Relaxed structures from a DFT study of C at the (10-12)[1-210] symmetric tilt grain boundary in hcp Ru

They can include metastable forms and reference structures, such as a clean host or a free molecule. Learned potentials proposed many of the starting structures, and made any amorphous part.

A slab (1 C and 128 Ru atoms), relaxed in r2SCAN with the first 24 atoms held:
129
Lattice="5.4082 6.3328 0 -5.4082 6.3328 0 0 0 37.48" pbc="T T F"
Ru -1.355 2.979 18.369
Ru 1.349 2.979 18.369
Ru -1.355 9.312 18.369
Ru 1.349 9.312 18.369
Ru -4.059 5.704 19.002
Ru -1.355 5.704 19.002
Ru 1.349 5.704 19.002
Ru 4.053 5.704 19.002
Ru -0.003 1.263 20.306
Ru -2.707 3.853 20.322
Ru -0.003 3.853 20.322
Ru 2.701 3.853 20.322
Ru -2.707 7.596 20.306
Ru -0.003 7.596 20.306
Ru 2.701 7.596 20.306
Ru -0.003 10.186 20.322
Ru -4.059 5.711 21.623
Ru -1.355 5.711 21.623
Ru 1.349 5.712 21.623
Ru 4.053 5.711 21.623
Ru -1.355 2.977 22.276
Ru 1.349 2.977 22.276
Ru -1.355 9.31 22.276
Ru 1.349 9.31 22.276
C -2.705 7.669 5.748
Ru -4.233 6.811 6.422
Ru -1.176 6.811 6.42
Ru 1.387 6.778 6.494
Ru 4.021 6.777 6.493
Ru -2.703 8.858 7.38
Ru -0.061 2.456 7.453
Ru 0.061 8.789 7.453
Ru 2.704 8.768 7.462
Ru -0.003 5.046 7.932
Ru -2.706 5.061 7.95
Ru 2.702 5.071 7.926
Ru -0.001 11.378 7.93
Ru -4.065 7.08 8.93
Ru -1.347 7.081 8.93
Ru 1.353 7.072 8.963
Ru 4.052 7.073 8.962
Ru -1.36 3.343 9.518
Ru 1.342 3.324 9.51
Ru -1.343 9.657 9.511
Ru 1.36 9.676 9.518
Ru -2.705 5.341 10.533
Ru -0.001 5.332 10.551
Ru 2.704 5.323 10.552
Ru -0.001 11.665 10.55
Ru 0.008 1.588 11.074
Ru -2.706 7.932 11.068
Ru -0.011 7.92 11.074
Ru 2.702 7.924 11.087
Ru -1.354 3.61 12.142
Ru 1.347 3.613 12.137
Ru -1.35 9.945 12.137
Ru 1.349 9.943 12.142
Ru -4.058 6.195 12.643
Ru -1.354 6.196 12.643
Ru 1.35 6.197 12.645
Ru 4.055 6.197 12.646
Ru -0.002 1.873 13.701
Ru -2.706 8.207 13.697
Ru -0.001 8.207 13.701
Ru 2.702 8.206 13.703
Ru -2.706 4.468 14.237
Ru -0.003 4.467 14.235
Ru 2.702 4.468 14.237
Ru -0.001 10.8 14.234
Ru -4.058 6.483 15.285
Ru -1.356 6.483 15.285
Ru 1.349 6.481 15.285
Ru 4.054 6.481 15.285
Ru -1.355 2.739 15.787
Ru 1.35 2.739 15.786
Ru -1.355 9.072 15.786
Ru 1.35 9.071 15.788
Ru -2.706 4.73 16.863
Ru -0.001 4.731 16.862
Ru 2.702 4.729 16.861
Ru -0.002 11.063 16.862
Ru -0.003 0.981 17.397
Ru -2.707 7.313 17.397
Ru -0.003 7.314 17.397
Ru 2.701 7.314 17.399
Ru -0.003 0.98 23.232
Ru -2.707 7.313 23.232
Ru -0.003 7.313 23.232
Ru 2.701 7.313 23.232
Ru -2.706 4.73 23.767
Ru -0.002 4.73 23.766
Ru 2.702 4.73 23.766
Ru -0.002 11.063 23.766
Ru -1.354 2.742 24.86
Ru 1.35 2.743 24.86
Ru -1.354 9.075 24.86
Ru 1.35 9.075 24.86
Ru -4.058 6.49 25.33
Ru -1.354 6.49 25.33
Ru 1.35 6.49 25.33
Ru 4.054 6.49 25.33
Ru -2.707 4.472 26.396
Ru -0.003 4.472 26.396
Ru 2.702 4.472 26.396
Ru -0.002 10.805 26.396
Ru -0.002 1.861 26.942
Ru -2.706 8.193 26.942
Ru -0.002 8.194 26.942
Ru 2.702 8.193 26.942
Ru -4.058 6.204 27.968
Ru -1.353 6.204 27.968
Ru 1.351 6.204 27.968
Ru 4.055 6.204 27.968
Ru -1.355 3.608 28.525
Ru 1.349 3.608 28.525
Ru -1.355 9.941 28.525
Ru 1.349 9.941 28.525
Ru -0.002 1.622 29.576
Ru -2.706 7.954 29.576
Ru -0.002 7.955 29.576
Ru 2.702 7.954 29.576
Ru -2.705 5.313 30.031
Ru -0.001 5.313 30.031
Ru 2.703 5.313 30.031
Ru -0.001 11.645 30.031
Ru -1.354 3.325 30.985
Ru 1.35 3.325 30.985
Ru -1.354 9.658 30.985
Ru 1.35 9.658 30.985

A slab (1 C and 128 Ru atoms), relaxed in r2SCAN with the first 24 atoms held:
129
Lattice="5.4082 6.3328 0 -5.4082 6.3328 0 0 0 37.48" pbc="T T F"
Ru -1.355 2.979 18.369
Ru 1.349 2.979 18.369
Ru -1.355 9.312 18.369
Ru 1.349 9.312 18.369
Ru -4.059 5.704 19.002
Ru -1.355 5.704 19.002
Ru 1.349 5.704 19.002
Ru 4.053 5.704 19.002
Ru -0.003 1.263 20.306
Ru -2.707 3.853 20.322
Ru -0.003 3.853 20.322
Ru 2.701 3.853 20.322
Ru -2.707 7.596 20.306
Ru -0.003 7.596 20.306
Ru 2.701 7.596 20.306
Ru -0.003 10.186 20.322
Ru -4.059 5.711 21.623
Ru -1.355 5.711 21.623
Ru 1.349 5.712 21.623
Ru 4.053 5.711 21.623
Ru -1.355 2.977 22.276
Ru 1.349 2.977 22.276
Ru -1.355 9.31 22.276
Ru 1.349 9.31 22.276
C 2.705 5.789 5.886
Ru 1.204 6.753 6.43
Ru 4.204 6.755 6.43
Ru -4.029 6.776 6.494
Ru -1.38 6.777 6.494
Ru -2.702 8.759 7.446
Ru 0.017 2.484 7.453
Ru -0.015 8.814 7.452
Ru 2.706 8.793 7.465
Ru 2.703 5.008 7.824
Ru -2.705 5.077 7.939
Ru -0.032 5.084 7.945
Ru 0.029 11.415 7.945
Ru 1.347 7.083 8.946
Ru 4.06 7.083 8.946
Ru -4.053 7.085 8.956
Ru -1.357 7.085 8.957
Ru -1.35 3.325 9.513
Ru 1.355 3.348 9.511
Ru -1.355 9.68 9.511
Ru 1.35 9.657 9.514
Ru 2.704 5.341 10.536
Ru -2.704 5.331 10.553
Ru -0.003 5.33 10.555
Ru 0.003 11.663 10.554
Ru -0.004 1.594 11.076
Ru -2.705 7.933 11.08
Ru 0.002 7.927 11.075
Ru 2.703 7.921 11.072
Ru -1.355 3.611 12.137
Ru 1.352 3.613 12.13
Ru -1.354 9.946 12.131
Ru 1.352 9.943 12.137
Ru -4.057 6.196 12.65
Ru -1.354 6.196 12.65
Ru 1.353 6.199 12.644
Ru 4.053 6.199 12.644
Ru -0.002 1.873 13.701
Ru -2.706 8.207 13.704
Ru 0 8.206 13.701
Ru 2.702 8.21 13.704
Ru -2.706 4.47 14.238
Ru -0.001 4.468 14.235
Ru 2.702 4.467 14.232
Ru -0.003 10.801 14.235
Ru -4.06 6.484 15.287
Ru -1.353 6.483 15.287
Ru 1.35 6.482 15.284
Ru 4.053 6.482 15.284
Ru -1.354 2.74 15.787
Ru 1.35 2.739 15.785
Ru -1.354 9.071 15.785
Ru 1.349 9.072 15.787
Ru -2.706 4.729 16.864
Ru -0.002 4.73 16.862
Ru 2.703 4.729 16.861
Ru -0.002 11.062 16.862
Ru -0.003 0.981 17.398
Ru -2.707 7.313 17.397
Ru -0.002 7.314 17.398
Ru 2.701 7.314 17.397
Ru -0.003 0.98 23.232
Ru -2.707 7.313 23.232
Ru -0.003 7.313 23.232
Ru 2.702 7.313 23.232
Ru -2.706 4.73 23.767
Ru -0.002 4.73 23.767
Ru 2.703 4.73 23.766
Ru -0.002 11.063 23.767
Ru -1.353 2.742 24.86
Ru 1.351 2.742 24.86
Ru -1.353 9.075 24.86
Ru 1.351 9.075 24.86
Ru -4.057 6.49 25.331
Ru -1.353 6.49 25.331
Ru 1.351 6.49 25.331
Ru 4.055 6.49 25.331
Ru -2.705 4.472 26.396
Ru -0.001 4.472 26.396
Ru 2.703 4.472 26.396
Ru -0.001 10.805 26.396
Ru -0.001 1.861 26.943
Ru -2.705 8.194 26.943
Ru -0.001 8.193 26.943
Ru 2.703 8.193 26.943
Ru -4.056 6.204 27.969
Ru -1.352 6.204 27.969
Ru 1.352 6.204 27.969
Ru 4.056 6.204 27.969
Ru -1.353 3.608 28.525
Ru 1.351 3.608 28.525
Ru -1.353 9.941 28.525
Ru 1.351 9.941 28.525
Ru 0 1.622 29.576
Ru -2.705 7.954 29.576
Ru -0.001 7.954 29.576
Ru 2.703 7.954 29.576
Ru -2.703 5.313 30.031
Ru 0.001 5.313 30.031
Ru 2.705 5.313 30.031
Ru 0.001 11.645 30.031
Ru -1.352 3.325 30.985
Ru 1.352 3.325 30.985
Ru -1.352 9.658 30.985
Ru 1.352 9.658 30.986

A slab (1 C and 128 Ru atoms), relaxed in r2SCAN with the first 24 atoms held:
129
Lattice="5.4082 6.3328 0 -5.4082 6.3328 0 0 0 37.48" pbc="T T F"
Ru -1.355 2.979 18.369
Ru 1.349 2.979 18.369
Ru -1.355 9.312 18.369
Ru 1.349 9.312 18.369
Ru -4.059 5.704 19.002
Ru -1.355 5.704 19.002
Ru 1.349 5.704 19.002
Ru 4.053 5.704 19.002
Ru -0.003 1.263 20.306
Ru -2.707 3.853 20.322
Ru -0.003 3.853 20.322
Ru 2.701 3.853 20.322
Ru -2.707 7.596 20.306
Ru -0.003 7.596 20.306
Ru 2.701 7.596 20.306
Ru -0.003 10.186 20.322
Ru -4.059 5.711 21.623
Ru -1.355 5.711 21.623
Ru 1.349 5.712 21.623
Ru 4.053 5.711 21.623
Ru -1.355 2.977 22.276
Ru 1.349 2.977 22.276
Ru -1.355 9.31 22.276
Ru 1.349 9.31 22.276
Ru -4.058 6.784 6.492
Ru -1.354 6.784 6.492
Ru 1.35 6.784 6.492
Ru 4.054 6.784 6.492
Ru 0 2.438 7.447
Ru -2.704 8.771 7.447
Ru 0 8.771 7.447
Ru 2.704 8.771 7.447
Ru -2.705 5.085 7.916
Ru -0.001 5.085 7.916
Ru 2.703 5.085 7.916
Ru -0.001 11.418 7.916
Ru -4.058 7.071 8.952
Ru -1.353 7.071 8.952
Ru 1.351 7.071 8.952
Ru 4.055 7.071 8.952
Ru -1.353 3.335 9.516
Ru 1.351 3.335 9.516
Ru -1.353 9.667 9.516
Ru 1.351 9.667 9.516
Ru -2.705 5.329 10.547
Ru -0.001 5.329 10.547
Ru 2.703 5.329 10.547
Ru -0.001 11.662 10.547
Ru -0.001 1.598 11.076
Ru -2.705 7.931 11.076
Ru -0.001 7.93 11.076
Ru 2.703 7.93 11.076
Ru -1.354 3.615 12.141
Ru 1.35 3.615 12.141
Ru -1.354 9.947 12.141
Ru 1.35 9.947 12.141
Ru -4.058 6.197 12.646
Ru -1.354 6.197 12.646
Ru 1.35 6.197 12.646
Ru 4.054 6.197 12.646
Ru -0.002 1.873 13.701
Ru -2.706 8.206 13.7
Ru -0.002 8.206 13.701
Ru 2.702 8.206 13.7
Ru -2.706 4.468 14.236
Ru -0.002 4.468 14.235
Ru 2.702 4.468 14.236
Ru -0.002 10.801 14.236
Ru -4.059 6.483 15.286
Ru -1.355 6.483 15.286
Ru 1.35 6.483 15.286
Ru 4.054 6.483 15.286
Ru -1.355 2.74 15.787
Ru 1.35 2.74 15.787
Ru -1.354 9.072 15.787
Ru 1.349 9.072 15.787
Ru -2.706 4.73 16.863
Ru -0.002 4.73 16.863
Ru 2.702 4.73 16.863
Ru -0.002 11.063 16.863
Ru -0.003 0.981 17.398
Ru -2.707 7.314 17.398
Ru -0.003 7.314 17.398
Ru 2.701 7.314 17.399
Ru -0.003 0.983 23.229
Ru -2.707 7.314 23.232
Ru -0.003 7.314 23.228
Ru 2.701 7.314 23.232
Ru -2.707 4.733 23.765
Ru -0.002 4.732 23.768
Ru 2.703 4.733 23.765
Ru -0.002 11.067 23.764
Ru -1.355 2.742 24.861
Ru 1.35 2.742 24.861
Ru -1.354 9.077 24.86
Ru 1.349 9.077 24.86
Ru -4.058 6.487 25.328
Ru -1.358 6.49 25.332
Ru 1.352 6.49 25.332
Ru 4.053 6.487 25.328
Ru -2.697 4.463 26.397
Ru -0.003 4.476 26.402
Ru 2.691 4.463 26.397
Ru -0.003 10.801 26.385
Ru -2.706 8.199 26.937
Ru -0.001 8.189 26.937
Ru 2.703 8.199 26.938
Ru -0.002 1.875 26.956
Ru -4.064 6.214 27.965
Ru -1.363 6.194 27.973
Ru 1.36 6.194 27.972
Ru 4.061 6.214 27.965
Ru -1.362 3.619 28.545
Ru 1.356 3.619 28.546
Ru -1.353 9.944 28.514
Ru 1.347 9.944 28.514
Ru -0.003 1.599 29.539
Ru -2.709 7.917 29.558
Ru -0.003 7.943 29.565
Ru 2.702 7.917 29.56
Ru -2.766 5.332 30.026
Ru 2.764 5.331 30.026
Ru -0.001 11.642 30.015
Ru 0 5.403 30.097
Ru -1.321 9.653 30.982
Ru 1.319 9.652 30.983
Ru -1.525 3.352 31.055
Ru 1.523 3.353 31.056
C -0.002 4.221 31.731

A slab (1 C and 128 Ru atoms), relaxed in r2SCAN with the first 24 atoms held:
129
Lattice="5.4082 6.3328 0 -5.4082 6.3328 0 0 0 37.48" pbc="T T F"
Ru -1.355 2.979 18.369
Ru 1.349 2.979 18.369
Ru -1.355 9.312 18.369
Ru 1.349 9.312 18.369
Ru -4.059 5.704 19.002
Ru -1.355 5.704 19.002
Ru 1.349 5.704 19.002
Ru 4.053 5.704 19.002
Ru -0.003 1.263 20.306
Ru -2.707 3.853 20.322
Ru -0.003 3.853 20.322
Ru 2.701 3.853 20.322
Ru -2.707 7.596 20.306
Ru -0.003 7.596 20.306
Ru 2.701 7.596 20.306
Ru -0.003 10.186 20.322
Ru -4.059 5.711 21.623
Ru -1.355 5.711 21.623
Ru 1.349 5.712 21.623
Ru 4.053 5.711 21.623
Ru -1.355 2.977 22.276
Ru 1.349 2.977 22.276
Ru -1.355 9.31 22.276
Ru 1.349 9.31 22.276
C 1.353 2.101 6.099
Ru -4.055 6.591 6.361
Ru -1.273 6.734 6.474
Ru 3.977 6.733 6.474
Ru 1.351 6.779 6.498
Ru -0.034 2.476 7.41
Ru -2.672 8.811 7.41
Ru 0.002 8.763 7.449
Ru 2.701 8.764 7.45
Ru -2.689 5.067 7.934
Ru -0.02 5.101 7.921
Ru 2.722 5.099 7.921
Ru -0.019 11.401 7.933
Ru -4.058 7.075 8.904
Ru -1.358 7.079 8.943
Ru 4.059 7.079 8.942
Ru 1.35 7.07 8.957
Ru -1.362 3.345 9.544
Ru 1.351 3.323 9.52
Ru -1.342 9.678 9.544
Ru 1.351 9.675 9.516
Ru -2.711 5.343 10.548
Ru -0.002 5.327 10.549
Ru 2.704 5.326 10.549
Ru 0.004 11.676 10.548
Ru 0.003 1.597 11.065
Ru -2.711 7.929 11.065
Ru -0.003 7.926 11.079
Ru 2.703 7.926 11.079
Ru -1.357 3.612 12.141
Ru 1.35 3.615 12.132
Ru -1.352 9.944 12.141
Ru 1.35 9.947 12.141
Ru -1.354 6.2 12.646
Ru 1.35 6.193 12.646
Ru 4.054 6.2 12.646
Ru -4.058 6.197 12.651
Ru -0.003 1.875 13.697
Ru -2.705 8.208 13.697
Ru -0.002 8.208 13.703
Ru 2.702 8.208 13.703
Ru -2.708 4.469 14.237
Ru -0.001 4.469 14.235
Ru 2.7 4.468 14.234
Ru -0.001 10.802 14.237
Ru -4.059 6.485 15.287
Ru -1.356 6.484 15.286
Ru 1.349 6.488 15.292
Ru 4.054 6.484 15.287
Ru -1.354 2.741 15.787
Ru 1.349 2.74 15.785
Ru -1.356 9.074 15.786
Ru 1.349 9.072 15.787
Ru -2.706 4.73 16.862
Ru -0.002 4.731 16.863
Ru 2.702 4.731 16.863
Ru -0.002 11.062 16.862
Ru -0.003 0.982 17.399
Ru -2.707 7.314 17.399
Ru -0.003 7.313 17.398
Ru 2.702 7.313 17.398
Ru -0.003 0.98 23.232
Ru -2.707 7.313 23.232
Ru -0.003 7.313 23.232
Ru 2.701 7.313 23.232
Ru -2.706 4.731 23.766
Ru -0.002 4.73 23.766
Ru 2.702 4.73 23.766
Ru -0.002 11.063 23.766
Ru -1.355 2.743 24.86
Ru 1.35 2.743 24.86
Ru -1.355 9.075 24.86
Ru 1.35 9.075 24.86
Ru -4.058 6.49 25.33
Ru -1.354 6.49 25.33
Ru 1.35 6.49 25.33
Ru 4.054 6.49 25.33
Ru -2.707 4.472 26.396
Ru -0.002 4.472 26.396
Ru 2.702 4.472 26.396
Ru -0.002 10.805 26.396
Ru -0.002 1.861 26.942
Ru -2.706 8.194 26.942
Ru -0.002 8.194 26.942
Ru 2.702 8.194 26.942
Ru -4.058 6.204 27.968
Ru -1.353 6.204 27.968
Ru 1.351 6.204 27.968
Ru 4.055 6.204 27.968
Ru -1.355 3.608 28.525
Ru 1.349 3.608 28.525
Ru -1.355 9.941 28.525
Ru 1.349 9.941 28.525
Ru -0.002 1.622 29.576
Ru -2.706 7.955 29.576
Ru -0.002 7.955 29.576
Ru 2.702 7.955 29.576
Ru -2.705 5.313 30.031
Ru -0.001 5.313 30.031
Ru 2.703 5.313 30.031
Ru -0.001 11.646 30.031
Ru -1.354 3.325 30.985
Ru 1.35 3.325 30.985
Ru -1.354 9.658 30.985
Ru 1.35 9.658 30.985

A slab (1 C and 128 Ru atoms), relaxed in r2SCAN with the first 24 atoms held:
129
Lattice="5.4082 6.3328 0 -5.4082 6.3328 0 0 0 37.48" pbc="T T F"
Ru -1.355 2.979 18.369
Ru 1.349 2.979 18.369
Ru -1.355 9.312 18.369
Ru 1.349 9.312 18.369
Ru -4.059 5.704 19.002
Ru -1.355 5.704 19.002
Ru 1.349 5.704 19.002
Ru 4.053 5.704 19.002
Ru -0.003 1.263 20.306
Ru -2.707 3.853 20.322
Ru -0.003 3.853 20.322
Ru 2.701 3.853 20.322
Ru -2.707 7.596 20.306
Ru -0.003 7.596 20.306
Ru 2.701 7.596 20.306
Ru -0.003 10.186 20.322
Ru -4.059 5.711 21.623
Ru -1.355 5.711 21.623
Ru 1.349 5.712 21.623
Ru 4.053 5.711 21.623
Ru -1.355 2.977 22.276
Ru 1.349 2.977 22.276
Ru -1.355 9.31 22.276
Ru 1.349 9.31 22.276
Ru 1.358 6.81 6.398
Ru -4.053 6.76 6.484
Ru -1.408 6.822 6.467
Ru 4.121 6.822 6.467
C 1.355 4.887 6.633
Ru 0.005 2.416 7.43
Ru -2.696 8.748 7.43
Ru 0.001 8.771 7.437
Ru 2.714 8.772 7.436
Ru -0.068 5.026 7.934
Ru 2.778 5.027 7.934
Ru -2.703 5.076 7.902
Ru 0.006 11.408 7.901
Ru -4.052 7.064 8.947
Ru -1.36 7.091 8.945
Ru 1.356 7.107 8.944
Ru 4.072 7.092 8.945
Ru -1.343 3.344 9.53
Ru 1.356 3.325 9.538
Ru -1.354 9.676 9.53
Ru 1.356 9.661 9.514
Ru -2.7 5.331 10.54
Ru 0.002 11.664 10.54
Ru 0.007 5.326 10.551
Ru 2.704 5.327 10.551
Ru 0.003 1.591 11.074
Ru -2.701 7.924 11.075
Ru 0.007 7.92 11.073
Ru 2.703 7.92 11.073
Ru -1.351 3.609 12.138
Ru 1.354 3.616 12.143
Ru -1.349 9.942 12.139
Ru 1.354 9.948 12.137
Ru -4.054 6.191 12.643
Ru -1.35 6.195 12.648
Ru 4.058 6.195 12.648
Ru 1.354 6.208 12.662
Ru 0.001 1.871 13.699
Ru -2.703 8.204 13.699
Ru -0.001 8.201 13.698
Ru 2.707 8.201 13.697
Ru -2.704 4.462 14.231
Ru 0.001 4.464 14.235
Ru 2.704 4.464 14.236
Ru 0.002 10.795 14.231
Ru -4.057 6.489 15.294
Ru -1.353 6.483 15.288
Ru 1.352 6.482 15.291
Ru 4.056 6.483 15.288
Ru -1.353 2.74 15.787
Ru 1.352 2.738 15.786
Ru -1.352 9.073 15.787
Ru 1.352 9.073 15.788
Ru -2.705 4.729 16.861
Ru -0.001 4.729 16.861
Ru 2.704 4.729 16.861
Ru 0 11.062 16.861
Ru -0.002 0.979 17.397
Ru -2.705 7.311 17.397
Ru -0.002 7.312 17.399
Ru 2.703 7.312 17.399
Ru -0.003 0.98 23.231
Ru -2.707 7.313 23.231
Ru -0.003 7.313 23.231
Ru 2.701 7.313 23.231
Ru -2.706 4.731 23.766
Ru -0.002 4.731 23.766
Ru 2.702 4.731 23.766
Ru -0.002 11.063 23.766
Ru -1.354 2.743 24.86
Ru 1.35 2.743 24.86
Ru -1.354 9.075 24.86
Ru 1.35 9.075 24.86
Ru -4.058 6.49 25.33
Ru -1.354 6.491 25.33
Ru 1.35 6.491 25.33
Ru 4.054 6.491 25.33
Ru -2.706 4.472 26.396
Ru -0.002 4.472 26.395
Ru 2.702 4.472 26.395
Ru -0.002 10.805 26.396
Ru -0.001 1.861 26.942
Ru -2.705 8.194 26.942
Ru -0.001 8.194 26.942
Ru 2.703 8.194 26.942
Ru -4.057 6.204 27.968
Ru -1.352 6.204 27.968
Ru 1.352 6.204 27.968
Ru 4.056 6.204 27.968
Ru -1.354 3.608 28.524
Ru 1.35 3.608 28.524
Ru -1.354 9.941 28.524
Ru 1.35 9.941 28.524
Ru -0.001 1.622 29.576
Ru -2.705 7.955 29.576
Ru -0.001 7.955 29.576
Ru 2.703 7.955 29.575
Ru -2.704 5.313 30.03
Ru 0 5.313 30.03
Ru 2.704 5.313 30.03
Ru 0 11.646 30.03
Ru -1.353 3.325 30.985
Ru 1.351 3.325 30.985
Ru -1.353 9.658 30.985
Ru 1.351 9.658 30.985

A slab (1 C and 127 Ru atoms), relaxed in r2SCAN with the first 24 atoms held:
128
Lattice="5.4082 6.3328 0 -5.4082 6.3328 0 0 0 37.48" pbc="T T F"
Ru -1.355 2.979 18.369
Ru 1.349 2.979 18.369
Ru -1.355 9.312 18.369
Ru 1.349 9.312 18.369
Ru -4.059 5.704 19.002
Ru -1.355 5.704 19.002
Ru 1.349 5.704 19.002
Ru 4.053 5.704 19.002
Ru -0.003 1.263 20.306
Ru -2.707 3.853 20.322
Ru -0.003 3.853 20.322
Ru 2.701 3.853 20.322
Ru -2.707 7.596 20.306
Ru -0.003 7.596 20.306
Ru 2.701 7.596 20.306
Ru -0.003 10.186 20.322
Ru -4.059 5.711 21.623
Ru -1.355 5.711 21.623
Ru 1.349 5.712 21.623
Ru 4.053 5.711 21.623
Ru -1.355 2.977 22.276
Ru 1.349 2.977 22.276
Ru -1.355 9.31 22.276
Ru 1.349 9.31 22.276
Ru -4.059 6.784 6.492
Ru -1.354 6.784 6.492
Ru 1.35 6.784 6.492
Ru 4.054 6.784 6.492
Ru -0.001 2.438 7.447
Ru -2.705 8.771 7.447
Ru -0.001 8.771 7.447
Ru 2.703 8.771 7.447
Ru -2.706 5.085 7.915
Ru -0.001 5.085 7.915
Ru 2.703 5.085 7.915
Ru -0.001 11.418 7.915
Ru -4.058 7.071 8.951
Ru -1.354 7.071 8.951
Ru 1.35 7.071 8.951
Ru 4.054 7.071 8.951
Ru -1.353 3.334 9.516
Ru 1.351 3.334 9.516
Ru -1.353 9.667 9.516
Ru 1.351 9.667 9.516
Ru -2.706 5.329 10.546
Ru -0.002 5.329 10.546
Ru 2.703 5.329 10.546
Ru -0.002 11.662 10.546
Ru -0.001 1.598 11.075
Ru -2.706 7.931 11.076
Ru -0.001 7.93 11.075
Ru 2.703 7.931 11.076
Ru -1.354 3.615 12.141
Ru 1.35 3.615 12.141
Ru -1.354 9.947 12.141
Ru 1.35 9.947 12.141
Ru -4.058 6.197 12.646
Ru -1.354 6.197 12.646
Ru 1.35 6.197 12.646
Ru 4.054 6.197 12.646
Ru -0.002 1.873 13.7
Ru -2.707 8.206 13.701
Ru -0.002 8.206 13.7
Ru 2.702 8.206 13.7
Ru -2.706 4.468 14.235
Ru -0.002 4.468 14.235
Ru 2.702 4.468 14.235
Ru -0.002 10.801 14.235
Ru -4.059 6.483 15.286
Ru -1.355 6.483 15.286
Ru 1.349 6.483 15.286
Ru 4.053 6.483 15.286
Ru -1.355 2.74 15.787
Ru 1.349 2.74 15.787
Ru -1.355 9.073 15.787
Ru 1.349 9.072 15.787
Ru -2.706 4.73 16.863
Ru -0.002 4.73 16.863
Ru 2.702 4.73 16.863
Ru -0.002 11.063 16.863
Ru -0.003 0.981 17.398
Ru -2.707 7.314 17.398
Ru -0.003 7.313 17.398
Ru 2.701 7.314 17.398
Ru -0.003 0.982 23.23
Ru -2.707 7.315 23.236
Ru -0.004 7.316 23.233
Ru 2.702 7.316 23.228
Ru -2.706 4.733 23.764
Ru -0.002 4.736 23.761
Ru 2.703 4.733 23.759
Ru 0 11.066 23.764
Ru -1.354 2.741 24.859
Ru 1.353 2.743 24.857
Ru -1.356 9.074 24.863
Ru 1.349 9.077 24.862
Ru -4.059 6.477 25.343
Ru -1.355 6.486 25.334
Ru 1.347 6.488 25.336
Ru 4.054 6.491 25.341
Ru -2.711 4.462 26.388
Ru 0.002 4.471 26.386
Ru 2.699 4.484 26.383
Ru -0.009 10.802 26.397
Ru -0.003 1.861 26.934
Ru 0.001 8.199 26.945
Ru 2.71 8.189 26.934
Ru -2.7 8.209 26.953
Ru -4.036 6.229 27.976
Ru -1.352 6.225 27.968
Ru 1.357 6.206 27.979
Ru 4.056 6.199 27.985
Ru -1.35 3.608 28.501
Ru 1.35 3.622 28.505
Ru 1.372 9.951 28.5
Ru -1.371 9.966 28.589
Ru -2.754 7.915 29.545
Ru -0.012 1.623 29.56
Ru -0.018 7.929 29.57
Ru 2.719 7.95 29.577
Ru -2.691 5.303 30.027
Ru -0.014 5.322 30.023
Ru 2.639 5.343 30.007
Ru 0.027 11.644 30.018
C -0.48 9.693 30.435
Ru -1.295 3.326 30.957
Ru 1.301 3.336 30.984
Ru 1.446 9.642 31.018
